Relaxed structures: Fm-3m SrCl2(110) on Pna21 BeSiN2(010)

2 cells of SrCl2(110) on 3 of BeSiN2(010), with [1-10] along [100]; the film is strained by +0.9% and +0.7% in the plane and −0.8% along its normal. The learned potential PET-MAD placed the film on the substrate, for up to three pairs of terminations. DFT then relaxed up to 6 Å on each side of the interface, with the rest of the substrate held and the rest of the film rigid, and the same atoms of each slab alone.

The interface (36 Be, 32 Cl, 72 N, 36 Si and 16 Sr atoms), relaxed in r2SCAN+rVV10:
192
Lattice="0 4.9695 0 -14.0166 0 0 0 0 50.4" pbc="T T F"
N -11.029 2.101 7.517
N -6.357 2.101 7.517
N -1.684 2.101 7.517
N -13.398 0.455 7.582
N -8.725 0.455 7.582
N -4.053 0.455 7.582
Be -9.466 1.942 7.726
Be -4.794 1.942 7.726
Be -0.122 1.942 7.726
Si -11.762 0.672 7.77
Si -7.089 0.672 7.77
Si -2.417 0.672 7.77
Be -11.666 2.931 8.871
Be -6.993 2.931 8.871
Be -2.321 2.931 8.871
Si -14.007 4.538 8.924
Si -9.334 4.538 8.924
Si -4.662 4.538 8.924
N -11.081 4.565 8.913
N -6.409 4.565 8.913
N -1.736 4.565 8.913
N -13.445 2.904 8.962
N -8.773 2.904 8.962
N -4.101 2.904 8.962
N -13.457 0.411 10.372
Be -11.682 0.413 10.43
N -8.784 0.411 10.372
Be -7.01 0.413 10.43
N -4.112 0.411 10.372
Be -2.338 0.413 10.43
Si -14.013 2.058 10.396
N -11.086 2.089 10.409
Si -9.341 2.058 10.396
N -6.414 2.089 10.409
Si -4.669 2.058 10.396
N -1.741 2.089 10.409
N -13.423 2.878 11.803
Si -11.678 2.907 11.818
N -8.751 2.878 11.803
Si -7.006 2.907 11.818
N -4.079 2.878 11.803
Si -2.333 2.907 11.818
N -11.116 4.547 11.835
N -6.444 4.547 11.835
N -1.772 4.547 11.835
Be -14.015 4.559 11.819
Be -9.343 4.559 11.819
Be -4.671 4.559 11.819
N -11.116 2.062 13.234
N -6.444 2.062 13.234
N -1.772 2.062 13.234
N -13.426 0.394 13.269
Si -11.678 0.422 13.252
N -8.754 0.394 13.269
Si -7.006 0.422 13.252
N -4.082 0.394 13.269
Si -2.333 0.422 13.252
Be -14.015 2.075 13.251
Be -9.343 2.075 13.251
Be -4.671 2.075 13.251
N -13.452 2.907 14.705
Be -11.679 2.895 14.688
N -8.78 2.907 14.705
Be -7.007 2.895 14.688
N -4.108 2.907 14.705
Be -2.335 2.895 14.688
Si -14.014 4.548 14.687
Si -9.342 4.548 14.687
Si -4.669 4.548 14.687
N -11.09 4.576 14.67
N -6.418 4.576 14.67
N -1.746 4.576 14.67
N -13.452 0.422 16.103
Be -11.679 0.41 16.12
N -8.78 0.422 16.103
Be -7.007 0.41 16.12
N -4.108 0.422 16.103
Be -2.335 0.41 16.12
Si -14.014 2.063 16.121
N -11.09 2.091 16.138
Si -9.342 2.063 16.121
N -6.418 2.091 16.138
Si -4.669 2.063 16.121
N -1.746 2.091 16.138
N -13.426 2.878 17.539
N -8.754 2.878 17.539
N -4.082 2.878 17.539
Si -11.678 2.907 17.556
Si -7.006 2.907 17.556
Si -2.333 2.907 17.556
N -11.116 4.547 17.574
N -6.444 4.547 17.574
N -1.772 4.547 17.574
Be -14.015 4.559 17.558
Be -9.343 4.559 17.558
Be -4.671 4.559 17.558
N -13.421 0.402 18.973
Si -11.671 0.422 18.992
N -8.75 0.394 19.007
Si -7.003 0.419 18.999
N -4.086 0.396 19.008
Si -2.335 0.422 18.994
N -11.114 2.063 18.979
Be -9.346 2.074 18.987
N -6.442 2.063 18.978
Be -4.666 2.076 18.994
N -1.775 2.063 18.978
Be -0.002 2.075 18.976
N -13.462 2.904 20.408
Be -11.688 2.899 20.429
N -8.79 2.894 20.429
Be -7.014 2.897 20.39
N -4.114 2.899 20.436
Be -2.338 2.9 20.436
Si -14.015 4.548 20.363
Si -9.345 4.544 20.416
Si -4.659 4.547 20.426
N -11.088 4.571 20.404
N -6.417 4.576 20.429
N -1.744 4.575 20.402
N -13.438 0.443 21.78
Be -11.672 0.405 21.946
N -8.775 0.43 21.855
N -4.099 0.425 21.863
Be -7.002 0.453 21.948
N -11.102 2.063 21.939
Si -9.363 2.059 21.877
N -6.387 2.073 21.917
Si -4.619 2.073 21.905
N -1.743 2.077 21.931
Si -0.003 2.068 21.852
Be -2.311 0.428 21.971
Be -0.159 4.407 22.841
Si -7.099 3.138 23.033
Be -4.754 4.428 23.095
Be -9.524 4.45 23.086
N -13.429 2.986 23.173
Si -11.74 3.042 23.231
N -8.736 2.982 23.175
N -4.013 2.971 23.218
Si -2.338 3.056 23.257
N -11.09 4.556 23.318
N -1.648 4.572 23.316
N -6.355 4.56 23.407
Cl -1.647 2.16 25.313
Cl -11.712 2.122 25.358
Sr -13.781 4.517 25.58
Cl -5.03 2.063 25.991
Cl -8.298 2.061 26.06
Sr -6.665 4.619 26.06
Cl -12.025 4.608 28.013
Cl -1.425 4.609 28.015
Sr -10.181 2.105 28.18
Sr -3.24 2.106 28.182
Cl -8.566 4.576 28.36
Cl -4.846 4.579 28.366
Cl -11.975 2.104 30.632
Cl -8.454 2.104 30.633
Cl -4.967 2.104 30.632
Cl -1.446 2.104 30.633
Sr -13.718 4.589 30.632
Sr -6.71 4.589 30.632
Sr -10.214 2.104 33.075
Sr -3.205 2.104 33.075
Cl -11.958 4.589 33.075
Cl -8.471 4.589 33.075
Cl -4.95 4.589 33.075
Cl -1.463 4.589 33.075
Cl -11.975 2.104 35.517
Cl -8.454 2.104 35.518
Cl -4.967 2.104 35.517
Cl -1.446 2.104 35.518
Sr -13.718 4.589 35.517
Sr -6.71 4.589 35.517
Sr -10.214 2.104 37.96
Sr -3.205 2.104 37.96
Cl -11.958 4.589 37.96
Cl -8.471 4.589 37.96
Cl -4.95 4.589 37.96
Cl -1.463 4.589 37.96
Cl -12.003 2.105 40.359
Cl -8.426 2.104 40.357
Cl -4.995 2.105 40.359
Cl -1.418 2.104 40.357
Sr -13.717 4.59 40.515
Sr -6.708 4.59 40.515
Sr -10.214 2.109 42.591
Sr -3.205 2.109 42.591
Cl -11.898 4.593 42.909
Cl -8.528 4.592 42.901
Cl -4.89 4.593 42.909
Cl -1.52 4.592 42.901

The strained slab of Fm-3m SrCl2(110) alone (32 Cl and 16 Sr atoms), relaxed in r2SCAN+rVV10:
48
Lattice="0 4.9695 0 -14.0166 0 0 0 0 30.24" pbc="T T F"
Cl -12.019 2.116 6.514
Cl -8.38 2.117 6.508
Cl -5.011 2.116 6.514
Cl -1.372 2.117 6.508
Sr -13.702 4.603 6.824
Sr -6.694 4.603 6.824
Sr -10.197 2.116 8.9
Sr -3.188 2.116 8.9
Cl -11.913 4.599 9.059
Cl -8.483 4.6 9.059
Cl -4.905 4.599 9.059
Cl -1.474 4.6 9.059
Cl -11.96 2.114 11.455
Cl -8.439 2.114 11.456
Cl -4.952 2.114 11.455
Cl -1.43 2.114 11.456
Sr -13.703 4.599 11.456
Sr -6.694 4.599 11.456
Sr -10.198 2.114 13.898
Sr -3.19 2.114 13.898
Cl -11.943 4.598 13.899
Cl -8.456 4.599 13.898
Cl -4.934 4.598 13.899
Cl -1.447 4.599 13.898
Cl -11.96 2.114 16.34
Cl -8.439 2.114 16.341
Cl -4.952 2.114 16.34
Cl -1.43 2.114 16.341
Sr -13.703 4.599 16.341
Sr -6.694 4.599 16.341
Sr -10.198 2.114 18.783
Sr -3.19 2.114 18.783
Cl -11.943 4.598 18.784
Cl -8.456 4.599 18.783
Cl -4.934 4.598 18.784
Cl -1.447 4.599 18.783
Cl -11.988 2.114 21.182
Cl -8.411 2.114 21.18
Cl -4.979 2.114 21.182
Cl -1.403 2.114 21.18
Sr -13.701 4.6 21.339
Sr -6.693 4.6 21.339
Sr -10.198 2.119 23.414
Sr -3.19 2.119 23.414
Cl -11.883 4.603 23.732
Cl -8.513 4.601 23.725
Cl -4.874 4.603 23.732
Cl -1.505 4.601 23.725

The interface (36 Be, 32 Cl, 72 N, 36 Si and 16 Sr atoms), relaxed in r2SCAN+rVV10:
192
Lattice="0 4.9695 0 -14.0166 0 0 0 0 50.4" pbc="T T F"
N -13.432 2.895 7.484
N -8.76 2.895 7.484
N -4.087 2.895 7.484
N -11.046 4.52 7.55
N -6.373 4.52 7.55
N -1.701 4.52 7.55
Si -11.831 3.055 7.713
Si -7.159 3.055 7.713
Si -2.487 3.055 7.713
Be -9.44 4.339 7.706
Be -4.768 4.339 7.706
Be -0.096 4.339 7.706
Be -14.013 2.042 8.824
Be -9.341 2.042 8.824
Be -4.668 2.042 8.824
N -13.422 0.374 8.924
Si -11.676 0.424 8.895
N -8.75 0.374 8.924
Si -7.004 0.424 8.895
N -4.078 0.374 8.924
Si -2.332 0.424 8.895
N -11.097 2.042 8.873
N -6.425 2.042 8.873
N -1.753 2.042 8.873
N -11.092 4.585 10.341
N -6.42 4.585 10.341
N -1.748 4.585 10.341
N -13.448 2.905 10.376
Be -11.687 2.905 10.397
N -8.776 2.905 10.376
Be -7.014 2.905 10.397
N -4.103 2.905 10.376
Be -2.342 2.905 10.397
Si -14.013 4.543 10.366
Si -9.341 4.543 10.366
Si -4.669 4.543 10.366
N -13.452 0.425 11.769
Be -11.679 0.41 11.782
N -8.78 0.425 11.769
Be -7.007 0.41 11.782
N -4.108 0.425 11.769
Be -2.335 0.41 11.782
Si -14.014 2.063 11.783
N -11.09 2.091 11.8
Si -9.342 2.063 11.783
N -6.418 2.091 11.8
Si -4.669 2.063 11.783
N -1.746 2.091 11.8
N -13.426 2.878 13.201
Si -11.678 2.907 13.218
N -8.754 2.878 13.201
Si -7.006 2.907 13.218
N -4.082 2.878 13.201
Si -2.333 2.907 13.218
N -11.116 4.547 13.236
N -6.444 4.547 13.236
N -1.772 4.547 13.236
Be -14.015 4.559 13.219
Be -9.343 4.559 13.219
Be -4.671 4.559 13.219
N -11.116 2.062 14.634
N -6.444 2.062 14.634
N -1.772 2.062 14.634
N -13.426 0.394 14.669
Si -11.678 0.422 14.652
N -8.754 0.394 14.669
Si -7.006 0.422 14.652
N -4.082 0.394 14.669
Si -2.333 0.422 14.652
Be -14.015 2.075 14.651
Be -9.343 2.075 14.651
Be -4.671 2.075 14.651
N -13.452 2.907 16.105
Be -11.679 2.895 16.088
N -8.78 2.907 16.105
Be -7.007 2.895 16.088
N -4.108 2.907 16.105
Be -2.335 2.895 16.088
Si -14.014 4.548 16.087
Si -9.342 4.548 16.087
Si -4.669 4.548 16.087
N -11.09 4.576 16.07
N -6.418 4.576 16.07
N -1.746 4.576 16.07
N -13.452 0.422 17.504
Be -11.679 0.41 17.52
N -8.78 0.422 17.504
Be -7.007 0.41 17.52
N -4.108 0.422 17.504
Be -2.335 0.41 17.52
Si -14.014 2.063 17.521
N -11.09 2.091 17.539
Si -9.342 2.063 17.521
N -6.418 2.091 17.539
Si -4.669 2.063 17.521
N -1.746 2.091 17.539
N -13.427 2.883 18.939
N -4.083 2.875 18.946
Si -11.676 2.908 18.955
N -8.753 2.879 18.951
Si -7.008 2.902 18.962
Si -2.328 2.9 18.961
N -11.114 4.548 18.966
N -6.442 4.542 18.962
N -1.768 4.54 18.957
Be -14.007 4.559 18.96
Be -9.35 4.56 18.969
Be -4.67 4.553 18.953
N -13.425 0.403 20.405
Si -11.669 0.429 20.379
N -8.757 0.399 20.427
Si -7.012 0.42 20.359
N -4.083 0.379 20.398
Si -2.324 0.415 20.36
Be -14.014 2.079 20.387
N -11.106 2.067 20.351
Be -9.355 2.084 20.405
N -6.441 2.06 20.378
Be -4.678 2.05 20.355
N -1.772 2.057 20.369
Si -4.656 4.545 21.849
N -11.09 4.572 21.81
N -6.409 4.573 21.798
N -1.745 4.564 21.793
Be -11.677 2.905 21.879
Be -7.036 2.934 21.947
N -4.081 2.924 21.891
Be -2.295 2.896 21.934
N -13.438 2.951 21.852
N -8.766 2.966 21.944
Si -14.007 4.576 21.855
Si -9.347 4.591 21.898
Be -7.115 0.641 22.897
Be -2.418 0.638 22.925
Be -11.791 0.594 23.011
Si -4.798 1.922 23.059
N -13.413 0.453 23.235
N -8.693 0.519 23.249
N -4.02 0.453 23.199
N -11.135 2.017 23.163
Si -9.509 2.031 23.214
Si -0.027 2.03 23.171
N -6.414 2.027 23.298
N -1.685 2.008 23.261
Cl -13.32 2.906 25.161
Cl -9.249 3.024 25.289
Sr -1.05 0.606 25.756
Sr -7.35 0.918 25.788
Cl -2.592 3.175 25.963
Cl -5.955 3.42 26.059
Cl -12.906 0.578 27.969
Cl -9.416 0.605 28.032
Sr -11.154 3.072 28.131
Cl -2.422 0.734 28.341
Sr -4.173 3.269 28.3
Cl -5.874 0.813 28.355
Sr -7.666 0.696 30.647
Sr -0.657 0.696 30.647
Cl -12.931 3.181 30.647
Cl -9.41 3.181 30.648
Cl -5.923 3.181 30.647
Cl -2.402 3.181 30.648
Cl -12.914 0.696 33.09
Cl -9.427 0.696 33.09
Cl -5.906 0.696 33.09
Cl -2.419 0.696 33.09
Sr -11.17 3.181 33.09
Sr -4.161 3.181 33.09
Sr -7.666 0.696 35.532
Sr -0.657 0.696 35.532
Cl -12.931 3.181 35.532
Cl -9.41 3.181 35.533
Cl -5.923 3.181 35.532
Cl -2.402 3.181 35.533
Cl -12.914 0.696 37.975
Cl -9.427 0.696 37.975
Cl -5.906 0.696 37.975
Cl -2.419 0.696 37.975
Sr -11.17 3.181 37.975
Sr -4.161 3.181 37.975
Cl -12.959 3.181 40.374
Cl -9.382 3.181 40.372
Cl -5.951 3.181 40.374
Cl -2.374 3.181 40.372
Sr -7.664 0.698 40.53
Sr -0.656 0.698 40.53
Sr -11.17 3.186 42.606
Sr -4.161 3.186 42.606
Cl -12.854 0.7 42.924
Cl -9.484 0.699 42.916
Cl -5.846 0.7 42.924
Cl -2.476 0.699 42.916
